Relaxed structures from a DFT study of an adlayer of atomic Cu on Cu(111)

They can include metastable forms and reference structures, such as a clean host or a free molecule. Learned potentials proposed many of the starting structures, and made any amorphous part.

A slab (Cu65), relaxed in rev-vdW-DF2 with the first 32 atoms held:
65
Lattice="10.2041 0 0 -5.102 8.837 0 0 0 22.5" pbc="T T F"
Cu 1.276 0.736 6
Cu 3.826 0.736 6
Cu 6.378 0.736 6
Cu 8.929 0.736 6
Cu 0 2.946 6
Cu 2.551 2.946 6
Cu 5.102 2.946 6
Cu 7.653 2.946 6
Cu -1.276 5.155 6
Cu 1.275 5.155 6
Cu 3.826 5.155 6
Cu 6.378 5.155 6
Cu -2.551 7.364 6
Cu 0 7.364 6
Cu 2.551 7.364 6
Cu 5.102 7.364 6
Cu 0 0 8.083
Cu 2.551 0 8.083
Cu 5.102 0 8.083
Cu 7.653 0 8.083
Cu -1.276 2.209 8.083
Cu 1.275 2.209 8.083
Cu 3.826 2.209 8.083
Cu 6.378 2.209 8.083
Cu -2.551 4.418 8.083
Cu 0 4.418 8.083
Cu 2.551 4.418 8.083
Cu 5.102 4.418 8.083
Cu -3.827 6.628 8.083
Cu -1.276 6.628 8.083
Cu 1.276 6.628 8.083
Cu 3.826 6.628 8.083
Cu 7.626 1.489 10.142
Cu 1.246 3.699 10.147
Cu 1.248 8.116 10.142
Cu 3.797 8.117 10.142
Cu -0.034 1.489 10.155
Cu 2.522 1.49 10.151
Cu 5.079 1.486 10.155
Cu -1.306 3.697 10.159
Cu 3.798 3.699 10.151
Cu 6.352 3.696 10.161
Cu -2.579 5.908 10.156
Cu -0.028 5.911 10.159
Cu 2.521 5.913 10.155
Cu 5.072 5.911 10.162
Cu -3.859 8.117 10.162
Cu -1.3 8.116 10.161
Cu 1.248 0.759 12.215
Cu 3.787 0.757 12.215
Cu 6.321 0.769 12.213
Cu 8.921 0.773 12.21
Cu -0.028 2.973 12.216
Cu 2.516 2.966 12.215
Cu 5.064 2.97 12.215
Cu 7.621 2.959 12.235
Cu -1.309 5.174 12.224
Cu 1.238 5.166 12.216
Cu 3.794 5.167 12.215
Cu 6.346 5.175 12.219
Cu -2.584 7.381 12.219
Cu -0.027 7.385 12.235
Cu 2.516 7.352 12.21
Cu 5.061 7.388 12.238
Cu 7.629 0.015 14.062

A slab (Cu65), relaxed in rev-vdW-DF2 with the first 32 atoms held:
65
Lattice="10.2041 0 0 -5.102 8.837 0 0 0 22.5" pbc="T T F"
Cu 1.276 0.736 6
Cu 3.826 0.736 6
Cu 6.378 0.736 6
Cu 8.929 0.736 6
Cu 0 2.946 6
Cu 2.551 2.946 6
Cu 5.102 2.946 6
Cu 7.653 2.946 6
Cu -1.276 5.155 6
Cu 1.275 5.155 6
Cu 3.826 5.155 6
Cu 6.378 5.155 6
Cu -2.551 7.364 6
Cu 0 7.364 6
Cu 2.551 7.364 6
Cu 5.102 7.364 6
Cu 0 0 8.083
Cu 2.551 0 8.083
Cu 5.102 0 8.083
Cu 7.653 0 8.083
Cu -1.276 2.209 8.083
Cu 1.275 2.209 8.083
Cu 3.826 2.209 8.083
Cu 6.378 2.209 8.083
Cu -2.551 4.418 8.083
Cu 0 4.418 8.083
Cu 2.551 4.418 8.083
Cu 5.102 4.418 8.083
Cu -3.827 6.628 8.083
Cu -1.276 6.628 8.083
Cu 1.276 6.628 8.083
Cu 3.826 6.628 8.083
Cu -1.304 3.698 10.149
Cu 1.246 8.117 10.13
Cu -0.033 1.489 10.159
Cu 2.524 1.487 10.162
Cu 5.074 1.485 10.155
Cu 7.622 1.486 10.155
Cu 1.244 3.702 10.159
Cu 3.795 3.698 10.153
Cu 6.349 3.697 10.154
Cu -2.579 5.908 10.154
Cu -0.028 5.911 10.155
Cu 2.517 5.91 10.156
Cu 5.072 5.908 10.156
Cu -3.857 8.119 10.153
Cu -1.3 8.117 10.155
Cu 3.792 8.12 10.156
Cu 1.239 0.756 12.218
Cu 3.797 0.752 12.239
Cu 6.345 0.784 12.212
Cu 8.889 0.756 12.238
Cu -0.037 2.966 12.221
Cu 2.515 2.965 12.218
Cu 5.066 2.97 12.212
Cu 7.622 2.973 12.216
Cu -1.315 5.167 12.216
Cu 1.238 5.178 12.238
Cu 3.795 5.169 12.214
Cu 6.343 5.174 12.219
Cu -2.591 7.382 12.213
Cu -0.059 7.367 12.213
Cu 2.536 7.372 12.213
Cu 5.073 7.383 12.215
Cu 1.236 8.124 14.07

A slab (Cu65), relaxed in rev-vdW-DF2 with the first 32 atoms held:
65
Lattice="10.2041 0 0 -5.102 8.837 0 0 0 22.5" pbc="T T F"
Cu 1.276 0.736 6
Cu 3.826 0.736 6
Cu 6.378 0.736 6
Cu 8.929 0.736 6
Cu 0 2.946 6
Cu 2.551 2.946 6
Cu 5.102 2.946 6
Cu 7.653 2.946 6
Cu -1.276 5.155 6
Cu 1.275 5.155 6
Cu 3.826 5.155 6
Cu 6.378 5.155 6
Cu -2.551 7.364 6
Cu 0 7.364 6
Cu 2.551 7.364 6
Cu 5.102 7.364 6
Cu 0 0 8.083
Cu 2.551 0 8.083
Cu 5.102 0 8.083
Cu 7.653 0 8.083
Cu -1.276 2.209 8.083
Cu 1.275 2.209 8.083
Cu 3.826 2.209 8.083
Cu 6.378 2.209 8.083
Cu -2.551 4.418 8.083
Cu 0 4.418 8.083
Cu 2.551 4.418 8.083
Cu 5.102 4.418 8.083
Cu -3.827 6.628 8.083
Cu -1.276 6.628 8.083
Cu 1.276 6.628 8.083
Cu 3.826 6.628 8.083
Cu -0.03 1.488 10.148
Cu 2.521 5.907 10.13
Cu 2.519 1.492 10.159
Cu 5.07 1.488 10.152
Cu 7.623 1.487 10.154
Cu -1.304 3.697 10.153
Cu 1.247 3.701 10.154
Cu 3.791 3.7 10.155
Cu 6.346 3.698 10.155
Cu -2.582 5.909 10.152
Cu -0.026 5.907 10.154
Cu 5.068 5.91 10.155
Cu -3.861 8.116 10.159
Cu -1.303 8.114 10.161
Cu 1.247 8.111 10.154
Cu 3.795 8.113 10.154
Cu 1.239 0.756 12.219
Cu 3.791 0.755 12.217
Cu 6.341 0.76 12.212
Cu 8.897 0.762 12.215
Cu -0.04 2.957 12.214
Cu 2.515 2.968 12.236
Cu 5.071 2.959 12.213
Cu 7.619 2.963 12.217
Cu -1.316 5.171 12.211
Cu 1.217 5.157 12.211
Cu 3.814 5.161 12.21
Cu 6.349 5.173 12.213
Cu -2.587 7.383 12.217
Cu -0.029 7.38 12.238
Cu 2.518 7.411 12.212
Cu 5.063 7.382 12.236
Cu 2.515 5.91 14.068

A slab (Cu68), relaxed in rev-vdW-DF2 with the first 32 atoms held:
68
Lattice="10.2041 0 0 -5.102 8.837 0 0 0 22.5" pbc="T T F"
Cu 1.276 0.736 6
Cu 3.826 0.736 6
Cu 6.378 0.736 6
Cu 8.929 0.736 6
Cu 0 2.946 6
Cu 2.551 2.946 6
Cu 5.102 2.946 6
Cu 7.653 2.946 6
Cu -1.276 5.155 6
Cu 1.275 5.155 6
Cu 3.826 5.155 6
Cu 6.378 5.155 6
Cu -2.551 7.364 6
Cu 0 7.364 6
Cu 2.551 7.364 6
Cu 5.102 7.364 6
Cu 0 0 8.083
Cu 2.551 0 8.083
Cu 5.102 0 8.083
Cu 7.653 0 8.083
Cu -1.276 2.209 8.083
Cu 1.275 2.209 8.083
Cu 3.826 2.209 8.083
Cu 6.378 2.209 8.083
Cu -2.551 4.418 8.083
Cu 0 4.418 8.083
Cu 2.551 4.418 8.083
Cu 5.102 4.418 8.083
Cu -3.827 6.628 8.083
Cu -1.276 6.628 8.083
Cu 1.276 6.628 8.083
Cu 3.826 6.628 8.083
Cu -0.029 1.494 10.141
Cu 5.064 1.494 10.14
Cu 7.623 1.493 10.142
Cu -1.305 3.707 10.144
Cu 1.24 3.703 10.147
Cu 1.242 8.112 10.14
Cu 2.519 1.491 10.158
Cu 3.792 3.701 10.151
Cu 6.342 3.702 10.153
Cu -2.587 5.909 10.181
Cu -0.036 5.912 10.166
Cu 2.515 5.907 10.151
Cu 5.069 5.91 10.166
Cu -3.862 8.12 10.177
Cu -1.309 8.118 10.162
Cu 3.793 8.116 10.151
Cu 6.323 0.751 12.147
Cu 8.941 0.73 12.186
Cu 3.746 0.773 12.24
Cu -0.014 2.986 12.215
Cu 2.504 2.978 12.221
Cu 5.028 2.994 12.232
Cu 7.62 3.033 12.192
Cu -1.311 5.181 12.248
Cu 1.239 5.171 12.224
Cu 3.781 5.176 12.23
Cu 2.513 7.343 12.225
Cu -0.051 7.357 12.235
Cu 1.235 0.769 12.252
Cu 6.326 5.185 12.257
Cu -2.59 7.393 12.258
Cu 5.061 7.375 12.254
Cu 5.125 0.064 14.129
Cu 7.61 0.059 14.13
Cu 6.38 2.204 14.131
Cu 8.864 2.197 14.11

A slab (Cu68), relaxed in rev-vdW-DF2 with the first 32 atoms held:
68
Lattice="10.2041 0 0 -5.102 8.837 0 0 0 22.5" pbc="T T F"
Cu 1.276 0.736 6
Cu 3.826 0.736 6
Cu 6.378 0.736 6
Cu 8.929 0.736 6
Cu 0 2.946 6
Cu 2.551 2.946 6
Cu 5.102 2.946 6
Cu 7.653 2.946 6
Cu -1.276 5.155 6
Cu 1.275 5.155 6
Cu 3.826 5.155 6
Cu 6.378 5.155 6
Cu -2.551 7.364 6
Cu 0 7.364 6
Cu 2.551 7.364 6
Cu 5.102 7.364 6
Cu 0 0 8.083
Cu 2.551 0 8.083
Cu 5.102 0 8.083
Cu 7.653 0 8.083
Cu -1.276 2.209 8.083
Cu 1.275 2.209 8.083
Cu 3.826 2.209 8.083
Cu 6.378 2.209 8.083
Cu -2.551 4.418 8.083
Cu 0 4.418 8.083
Cu 2.551 4.418 8.083
Cu 5.102 4.418 8.083
Cu -3.827 6.628 8.083
Cu -1.276 6.628 8.083
Cu 1.276 6.628 8.083
Cu 3.826 6.628 8.083
Cu 1.24 3.69 10.15
Cu -0.03 5.91 10.143
Cu 2.517 5.907 10.149
Cu -1.314 8.123 10.147
Cu 1.241 8.119 10.146
Cu 3.803 8.124 10.132
Cu -0.034 1.491 10.166
Cu 2.516 1.492 10.173
Cu 5.068 1.489 10.154
Cu 7.624 1.49 10.157
Cu -1.305 3.7 10.164
Cu 3.791 3.699 10.156
Cu 6.343 3.699 10.161
Cu -2.581 5.912 10.154
Cu 5.067 5.911 10.157
Cu -3.858 8.12 10.161
Cu 3.785 0.77 12.249
Cu 6.333 0.801 12.232
Cu 8.899 0.79 12.237
Cu -0.045 2.966 12.244
Cu 5.063 2.969 12.23
Cu 7.608 2.975 12.224
Cu 1.228 5.116 12.196
Cu -1.342 5.164 12.228
Cu 3.817 5.152 12.235
Cu 6.343 5.173 12.227
Cu -2.593 7.383 12.246
Cu -0.09 7.417 12.193
Cu 2.529 7.397 12.15
Cu 5.1 7.38 12.234
Cu 1.235 0.757 12.254
Cu 2.519 2.961 12.251
Cu 2.471 5.942 14.141
Cu -0.009 5.952 14.123
Cu 1.245 8.086 14.141
Cu 3.73 8.079 14.136

A slab (Cu68), relaxed in rev-vdW-DF2 with the first 32 atoms held:
68
Lattice="10.2041 0 0 -5.102 8.837 0 0 0 22.5" pbc="T T F"
Cu 1.276 0.736 6
Cu 3.826 0.736 6
Cu 6.378 0.736 6
Cu 8.929 0.736 6
Cu 0 2.946 6
Cu 2.551 2.946 6
Cu 5.102 2.946 6
Cu 7.653 2.946 6
Cu -1.276 5.155 6
Cu 1.275 5.155 6
Cu 3.826 5.155 6
Cu 6.378 5.155 6
Cu -2.551 7.364 6
Cu 0 7.364 6
Cu 2.551 7.364 6
Cu 5.102 7.364 6
Cu 0 0 8.083
Cu 2.551 0 8.083
Cu 5.102 0 8.083
Cu 7.653 0 8.083
Cu -1.276 2.209 8.083
Cu 1.275 2.209 8.083
Cu 3.826 2.209 8.083
Cu 6.378 2.209 8.083
Cu -2.551 4.418 8.083
Cu 0 4.418 8.083
Cu 2.551 4.418 8.083
Cu 5.102 4.418 8.083
Cu -3.827 6.628 8.083
Cu -1.276 6.628 8.083
Cu 1.276 6.628 8.083
Cu 3.826 6.628 8.083
Cu -2.586 5.917 10.14
Cu -0.035 5.917 10.14
Cu 2.516 5.917 10.14
Cu 5.067 5.917 10.14
Cu -0.039 1.498 10.161
Cu 2.513 1.498 10.161
Cu 5.064 1.498 10.161
Cu 7.615 1.498 10.161
Cu -1.311 3.705 10.15
Cu 1.24 3.705 10.15
Cu 3.791 3.705 10.151
Cu 6.342 3.705 10.151
Cu -3.864 8.124 10.153
Cu -1.313 8.124 10.153
Cu 1.238 8.124 10.153
Cu 3.789 8.124 10.153
Cu 1.23 0.751 12.224
Cu 3.781 0.751 12.224
Cu 6.332 0.751 12.224
Cu 8.883 0.751 12.224
Cu -0.047 2.939 12.235
Cu 2.504 2.939 12.235
Cu 5.055 2.939 12.235
Cu 7.606 2.939 12.235
Cu -1.317 5.219 12.189
Cu 1.234 5.219 12.189
Cu 3.785 5.219 12.189
Cu 6.336 5.219 12.189
Cu -2.595 7.408 12.228
Cu -0.044 7.408 12.228
Cu 2.507 7.408 12.228
Cu 5.058 7.408 12.228
Cu -0.039 4.476 14.118
Cu 2.512 4.475 14.118
Cu 5.063 4.476 14.118
Cu 7.614 4.475 14.118

A slab (Cu68), relaxed in rev-vdW-DF2 with the first 32 atoms held:
68
Lattice="10.2041 0 0 -5.102 8.837 0 0 0 22.5" pbc="T T F"
Cu 1.276 0.736 6
Cu 3.826 0.736 6
Cu 6.378 0.736 6
Cu 8.929 0.736 6
Cu 0 2.946 6
Cu 2.551 2.946 6
Cu 5.102 2.946 6
Cu 7.653 2.946 6
Cu -1.276 5.155 6
Cu 1.275 5.155 6
Cu 3.826 5.155 6
Cu 6.378 5.155 6
Cu -2.551 7.364 6
Cu 0 7.364 6
Cu 2.551 7.364 6
Cu 5.102 7.364 6
Cu 0 0 8.083
Cu 2.551 0 8.083
Cu 5.102 0 8.083
Cu 7.653 0 8.083
Cu -1.276 2.209 8.083
Cu 1.275 2.209 8.083
Cu 3.826 2.209 8.083
Cu 6.378 2.209 8.083
Cu -2.551 4.418 8.083
Cu 0 4.418 8.083
Cu 2.551 4.418 8.083
Cu 5.102 4.418 8.083
Cu -3.827 6.628 8.083
Cu -1.276 6.628 8.083
Cu 1.276 6.628 8.083
Cu 3.826 6.628 8.083
Cu 5.058 1.494 10.14
Cu 3.782 3.704 10.14
Cu 2.507 5.913 10.14
Cu 1.231 8.122 10.14
Cu -0.04 1.5 10.153
Cu 2.512 1.498 10.161
Cu 7.614 1.501 10.154
Cu -1.316 3.71 10.153
Cu 1.236 3.708 10.161
Cu 6.338 3.71 10.154
Cu -2.591 5.919 10.153
Cu -0.039 5.917 10.161
Cu 5.063 5.919 10.154
Cu -3.867 8.128 10.153
Cu -1.315 8.126 10.161
Cu 3.788 8.129 10.154
Cu 3.749 0.747 12.235
Cu 1.21 0.76 12.222
Cu 6.351 0.786 12.193
Cu 8.888 0.777 12.232
Cu -0.065 2.97 12.222
Cu 2.473 2.956 12.235
Cu 5.076 2.995 12.193
Cu 7.613 2.986 12.231
Cu -1.34 5.179 12.222
Cu 1.198 5.166 12.235
Cu 3.801 5.204 12.193
Cu 6.338 5.196 12.231
Cu -2.616 7.388 12.222
Cu -0.078 7.375 12.235
Cu 2.525 7.413 12.192
Cu 5.062 7.404 12.232
Cu 5.068 1.522 14.127
Cu 3.793 3.731 14.127
Cu 2.517 5.941 14.127
Cu 1.242 8.15 14.127

A slab (Cu70), relaxed in rev-vdW-DF2 with the first 32 atoms held:
70
Lattice="10.2041 0 0 -5.102 8.837 0 0 0 22.5" pbc="T T F"
Cu 1.276 0.736 6
Cu 3.826 0.736 6
Cu 6.378 0.736 6
Cu 8.929 0.736 6
Cu 0 2.946 6
Cu 2.551 2.946 6
Cu 5.102 2.946 6
Cu 7.653 2.946 6
Cu -1.276 5.155 6
Cu 1.275 5.155 6
Cu 3.826 5.155 6
Cu 6.378 5.155 6
Cu -2.551 7.364 6
Cu 0 7.364 6
Cu 2.551 7.364 6
Cu 5.102 7.364 6
Cu 0 0 8.083
Cu 2.551 0 8.083
Cu 5.102 0 8.083
Cu 7.653 0 8.083
Cu -1.276 2.209 8.083
Cu 1.275 2.209 8.083
Cu 3.826 2.209 8.083
Cu 6.378 2.209 8.083
Cu -2.551 4.418 8.083
Cu 0 4.418 8.083
Cu 2.551 4.418 8.083
Cu 5.102 4.418 8.083
Cu -3.827 6.628 8.083
Cu -1.276 6.628 8.083
Cu 1.276 6.628 8.083
Cu 3.826 6.628 8.083
Cu 2.508 1.492 10.143
Cu 5.06 1.495 10.146
Cu 7.625 1.5 10.14
Cu 1.234 3.702 10.139
Cu 3.788 3.704 10.144
Cu -0.041 5.908 10.143
Cu 2.513 5.908 10.144
Cu -1.319 8.116 10.145
Cu 1.237 8.116 10.145
Cu -0.039 1.497 10.162
Cu -1.313 3.704 10.165
Cu 6.347 3.707 10.155
Cu -2.59 5.916 10.167
Cu 5.062 5.914 10.176
Cu -3.865 8.124 10.164
Cu 3.792 8.129 10.156
Cu 3.729 0.733 12.203
Cu 1.215 0.76 12.245
Cu 6.343 0.773 12.155
Cu 8.909 0.787 12.25
Cu 2.471 2.949 12.195
Cu -0.052 2.975 12.236
Cu 5.063 3.029 12.204
Cu 7.632 2.997 12.242
Cu -1.336 5.182 12.238
Cu 1.188 5.169 12.196
Cu 3.796 5.198 12.247
Cu 6.341 5.193 12.246
Cu -0.097 7.363 12.204
Cu 2.547 7.375 12.199
Cu 5.064 7.405 12.249
Cu -2.616 7.387 12.252
Cu 3.799 2.254 14.138
Cu 2.443 4.413 14.124
Cu 1.258 6.66 14.144
Cu 5.061 0.027 14.166
Cu 7.537 0.017 14.158
Cu 6.302 2.182 14.153

A slab (Cu70), relaxed in rev-vdW-DF2 with the first 32 atoms held:
70
Lattice="10.2041 0 0 -5.102 8.837 0 0 0 22.5" pbc="T T F"
Cu 1.276 0.736 6
Cu 3.826 0.736 6
Cu 6.378 0.736 6
Cu 8.929 0.736 6
Cu 0 2.946 6
Cu 2.551 2.946 6
Cu 5.102 2.946 6
Cu 7.653 2.946 6
Cu -1.276 5.155 6
Cu 1.275 5.155 6
Cu 3.826 5.155 6
Cu 6.378 5.155 6
Cu -2.551 7.364 6
Cu 0 7.364 6
Cu 2.551 7.364 6
Cu 5.102 7.364 6
Cu 0 0 8.083
Cu 2.551 0 8.083
Cu 5.102 0 8.083
Cu 7.653 0 8.083
Cu -1.276 2.209 8.083
Cu 1.275 2.209 8.083
Cu 3.826 2.209 8.083
Cu 6.378 2.209 8.083
Cu -2.551 4.418 8.083
Cu 0 4.418 8.083
Cu 2.551 4.418 8.083
Cu 5.102 4.418 8.083
Cu -3.827 6.628 8.083
Cu -1.276 6.628 8.083
Cu 1.276 6.628 8.083
Cu 3.826 6.628 8.083
Cu 7.616 1.498 10.149
Cu 3.786 3.696 10.149
Cu -0.041 5.911 10.149
Cu 2.512 5.902 10.134
Cu -3.859 8.129 10.149
Cu 1.23 8.127 10.136
Cu 3.798 8.129 10.134
Cu -0.034 1.5 10.151
Cu 2.51 1.497 10.152
Cu 5.058 1.498 10.152
Cu -1.312 3.703 10.177
Cu 1.235 3.698 10.151
Cu 6.334 3.704 10.176
Cu -2.592 5.918 10.176
Cu 5.063 5.914 10.151
Cu -1.32 8.126 10.152
Cu 2.506 7.39 12.129
Cu 1.24 0.779 12.233
Cu 3.757 0.777 12.236
Cu 6.328 0.819 12.198
Cu 8.885 0.822 12.197
Cu 2.496 2.955 12.233
Cu 1.18 5.151 12.197
Cu 3.816 5.155 12.197
Cu -0.096 7.366 12.198
Cu 5.097 7.374 12.197
Cu -0.045 2.972 12.262
Cu 5.04 2.97 12.275
Cu 7.601 2.991 12.251
Cu -1.34 5.178 12.251
Cu 6.338 5.178 12.254
Cu -2.603 7.405 12.275
Cu 2.503 4.525 14.127
Cu 0.029 8.82 14.126
Cu 4.986 8.826 14.127
Cu 1.262 6.664 14.162
Cu 3.758 6.668 14.174
Cu 2.513 8.831 14.162

A slab (Cu70), relaxed in rev-vdW-DF2 with the first 32 atoms held:
70
Lattice="10.2041 0 0 -5.102 8.837 0 0 0 22.5" pbc="T T F"
Cu 1.276 0.736 6
Cu 3.826 0.736 6
Cu 6.378 0.736 6
Cu 8.929 0.736 6
Cu 0 2.946 6
Cu 2.551 2.946 6
Cu 5.102 2.946 6
Cu 7.653 2.946 6
Cu -1.276 5.155 6
Cu 1.275 5.155 6
Cu 3.826 5.155 6
Cu 6.378 5.155 6
Cu -2.551 7.364 6
Cu 0 7.364 6
Cu 2.551 7.364 6
Cu 5.102 7.364 6
Cu 0 0 8.083
Cu 2.551 0 8.083
Cu 5.102 0 8.083
Cu 7.653 0 8.083
Cu -1.276 2.209 8.083
Cu 1.275 2.209 8.083
Cu 3.826 2.209 8.083
Cu 6.378 2.209 8.083
Cu -2.551 4.418 8.083
Cu 0 4.418 8.083
Cu 2.551 4.418 8.083
Cu 5.102 4.418 8.083
Cu -3.827 6.628 8.083
Cu -1.276 6.628 8.083
Cu 1.276 6.628 8.083
Cu 3.826 6.628 8.083
Cu 5.062 1.491 10.144
Cu 7.618 1.498 10.148
Cu -1.305 3.711 10.148
Cu 3.779 3.706 10.139
Cu 6.345 3.704 10.145
Cu 2.51 5.909 10.137
Cu 1.236 8.109 10.137
Cu -0.038 1.498 10.153
Cu 2.514 1.495 10.161
Cu 1.236 3.701 10.166
Cu -2.587 5.915 10.157
Cu -0.04 5.915 10.169
Cu 5.067 5.912 10.154
Cu -3.861 8.125 10.158
Cu -1.309 8.122 10.165
Cu 3.788 8.124 10.156
Cu 6.323 0.745 12.166
Cu 1.221 0.761 12.229
Cu 8.911 0.763 12.235
Cu -0.055 2.962 12.246
Cu 5.035 2.983 12.166
Cu 7.654 3.008 12.203
Cu -1.338 5.189 12.241
Cu 1.186 5.16 12.234
Cu 3.79 5.208 12.207
Cu 6.344 5.218 12.232
Cu -2.607 7.397 12.226
Cu 2.525 7.393 12.205
Cu 5.068 7.403 12.226
Cu 3.744 0.746 12.251
Cu 2.468 2.958 12.26
Cu -0.075 7.373 12.264
Cu 2.463 5.906 14.139
Cu 5.088 1.524 14.183
Cu 7.561 1.529 14.159
Cu 6.325 3.68 14.155
Cu 3.83 3.751 14.165
Cu 1.3 8.17 14.173

A slab (Cu70), relaxed in rev-vdW-DF2 with the first 32 atoms held:
70
Lattice="10.2041 0 0 -5.102 8.837 0 0 0 22.5" pbc="T T F"
Cu 1.276 0.736 6
Cu 3.826 0.736 6
Cu 6.378 0.736 6
Cu 8.929 0.736 6
Cu 0 2.946 6
Cu 2.551 2.946 6
Cu 5.102 2.946 6
Cu 7.653 2.946 6
Cu -1.276 5.155 6
Cu 1.275 5.155 6
Cu 3.826 5.155 6
Cu 6.378 5.155 6
Cu -2.551 7.364 6
Cu 0 7.364 6
Cu 2.551 7.364 6
Cu 5.102 7.364 6
Cu 0 0 8.083
Cu 2.551 0 8.083
Cu 5.102 0 8.083
Cu 7.653 0 8.083
Cu -1.276 2.209 8.083
Cu 1.275 2.209 8.083
Cu 3.826 2.209 8.083
Cu 6.378 2.209 8.083
Cu -2.551 4.418 8.083
Cu 0 4.418 8.083
Cu 2.551 4.418 8.083
Cu 5.102 4.418 8.083
Cu -3.827 6.628 8.083
Cu -1.276 6.628 8.083
Cu 1.276 6.628 8.083
Cu 3.826 6.628 8.083
Cu -0.028 1.498 10.132
Cu 5.061 1.498 10.147
Cu 7.615 1.499 10.141
Cu -1.313 3.711 10.141
Cu 1.242 3.709 10.138
Cu 3.789 3.707 10.15
Cu 6.336 3.712 10.146
Cu 1.241 8.113 10.144
Cu 3.788 8.11 10.143
Cu 2.525 1.495 10.15
Cu -2.592 5.915 10.18
Cu -0.04 5.91 10.167
Cu 2.51 5.912 10.166
Cu 5.063 5.912 10.16
Cu -3.864 8.119 10.165
Cu -1.316 8.123 10.174
Cu 8.895 0.749 12.141
Cu 1.271 0.748 12.2
Cu 6.32 0.752 12.158
Cu -0.05 3.035 12.181
Cu 2.519 2.999 12.217
Cu 5.036 3.002 12.234
Cu 7.598 3.041 12.194
Cu 1.231 5.175 12.239
Cu 3.777 5.181 12.233
Cu -0.059 7.349 12.228
Cu 5.051 7.355 12.248
Cu 3.764 0.779 12.281
Cu -1.333 5.194 12.253
Cu 6.318 5.188 12.261
Cu 2.498 7.349 12.251
Cu -2.598 7.388 12.281
Cu 10.133 0.086 14.149
Cu 1.161 2.249 14.115
Cu 6.387 2.193 14.143
Cu 0.085 8.832 14.145
Cu 7.655 0.069 14.174
Cu 8.883 2.246 14.155

A slab (Cu72), relaxed in rev-vdW-DF2 with the first 32 atoms held:
72
Lattice="10.2041 0 0 -5.102 8.837 0 0 0 22.5" pbc="T T F"
Cu 1.276 0.736 6
Cu 3.826 0.736 6
Cu 6.378 0.736 6
Cu 8.929 0.736 6
Cu 0 2.946 6
Cu 2.551 2.946 6
Cu 5.102 2.946 6
Cu 7.653 2.946 6
Cu -1.276 5.155 6
Cu 1.275 5.155 6
Cu 3.826 5.155 6
Cu 6.378 5.155 6
Cu -2.551 7.364 6
Cu 0 7.364 6
Cu 2.551 7.364 6
Cu 5.102 7.364 6
Cu 0 0 8.083
Cu 2.551 0 8.083
Cu 5.102 0 8.083
Cu 7.653 0 8.083
Cu -1.276 2.209 8.083
Cu 1.275 2.209 8.083
Cu 3.826 2.209 8.083
Cu 6.378 2.209 8.083
Cu -2.551 4.418 8.083
Cu 0 4.418 8.083
Cu 2.551 4.418 8.083
Cu 5.102 4.418 8.083
Cu -3.827 6.628 8.083
Cu -1.276 6.628 8.083
Cu 1.276 6.628 8.083
Cu 3.826 6.628 8.083
Cu 5.068 1.493 10.139
Cu 7.617 1.494 10.14
Cu -1.311 3.703 10.14
Cu 6.343 3.702 10.139
Cu -2.585 5.911 10.139
Cu -0.036 5.912 10.14
Cu -1.31 8.12 10.139
Cu 1.24 8.121 10.14
Cu -0.04 1.496 10.173
Cu 2.506 1.499 10.155
Cu 1.236 3.705 10.173
Cu 3.781 3.708 10.155
Cu 2.511 5.914 10.173
Cu 5.057 5.917 10.155
Cu -3.872 8.127 10.155
Cu 3.786 8.124 10.172
Cu 6.37 0.741 12.196
Cu 3.763 0.773 12.161
Cu 5.039 2.982 12.161
Cu 7.646 2.95 12.196
Cu -1.282 5.159 12.196
Cu 6.315 5.191 12.16
Cu -2.614 7.401 12.161
Cu -0.008 7.368 12.196
Cu 1.193 0.784 12.269
Cu 8.877 0.766 12.26
Cu -0.051 2.975 12.26
Cu 2.469 2.993 12.269
Cu 1.225 5.184 12.259
Cu 3.744 5.203 12.269
Cu 2.5 7.394 12.26
Cu 5.019 7.412 12.268
Cu 5.063 0.022 14.17
Cu 3.849 2.197 14.189
Cu 6.339 2.232 14.17
Cu 5.124 4.406 14.189
Cu 7.614 4.442 14.17
Cu -3.805 6.615 14.189
Cu -1.316 6.651 14.17
Cu -2.529 8.825 14.189

A slab (Cu72), relaxed in rev-vdW-DF2 with the first 32 atoms held:
72
Lattice="10.2041 0 0 -5.102 8.837 0 0 0 22.5" pbc="T T F"
Cu 1.276 0.736 6
Cu 3.826 0.736 6
Cu 6.378 0.736 6
Cu 8.929 0.736 6
Cu 0 2.946 6
Cu 2.551 2.946 6
Cu 5.102 2.946 6
Cu 7.653 2.946 6
Cu -1.276 5.155 6
Cu 1.275 5.155 6
Cu 3.826 5.155 6
Cu 6.378 5.155 6
Cu -2.551 7.364 6
Cu 0 7.364 6
Cu 2.551 7.364 6
Cu 5.102 7.364 6
Cu 0 0 8.083
Cu 2.551 0 8.083
Cu 5.102 0 8.083
Cu 7.653 0 8.083
Cu -1.276 2.209 8.083
Cu 1.275 2.209 8.083
Cu 3.826 2.209 8.083
Cu 6.378 2.209 8.083
Cu -2.551 4.418 8.083
Cu 0 4.418 8.083
Cu 2.551 4.418 8.083
Cu 5.102 4.418 8.083
Cu -3.827 6.628 8.083
Cu -1.276 6.628 8.083
Cu 1.276 6.628 8.083
Cu 3.826 6.628 8.083
Cu 5.061 1.494 10.137
Cu 3.785 3.704 10.137
Cu 2.51 5.913 10.137
Cu 1.234 8.122 10.137
Cu -0.03 1.504 10.156
Cu 2.517 1.5 10.172
Cu 7.621 1.5 10.152
Cu -1.306 3.713 10.156
Cu 1.242 3.709 10.172
Cu 6.345 3.709 10.152
Cu -2.581 5.922 10.156
Cu -0.034 5.918 10.172
Cu 5.069 5.918 10.152
Cu -3.857 8.132 10.156
Cu -1.309 8.127 10.172
Cu 3.794 8.128 10.152
Cu 1.225 0.778 12.246
Cu 6.306 0.764 12.178
Cu 8.921 0.802 12.225
Cu -0.05 2.987 12.246
Cu 5.031 2.974 12.178
Cu 7.646 3.011 12.224
Cu -1.326 5.196 12.246
Cu 3.755 5.183 12.178
Cu 6.37 5.22 12.224
Cu -2.601 7.406 12.246
Cu 2.48 7.392 12.178
Cu 5.095 7.43 12.225
Cu 3.743 0.756 12.272
Cu 2.467 2.966 12.272
Cu 1.192 5.175 12.273
Cu -0.084 7.384 12.273
Cu 5.096 1.542 14.204
Cu 7.589 1.507 14.192
Cu 6.313 3.716 14.191
Cu 3.821 3.751 14.204
Cu 5.038 5.926 14.192
Cu 2.545 5.961 14.204
Cu 3.762 8.135 14.192
Cu 1.27 8.17 14.204
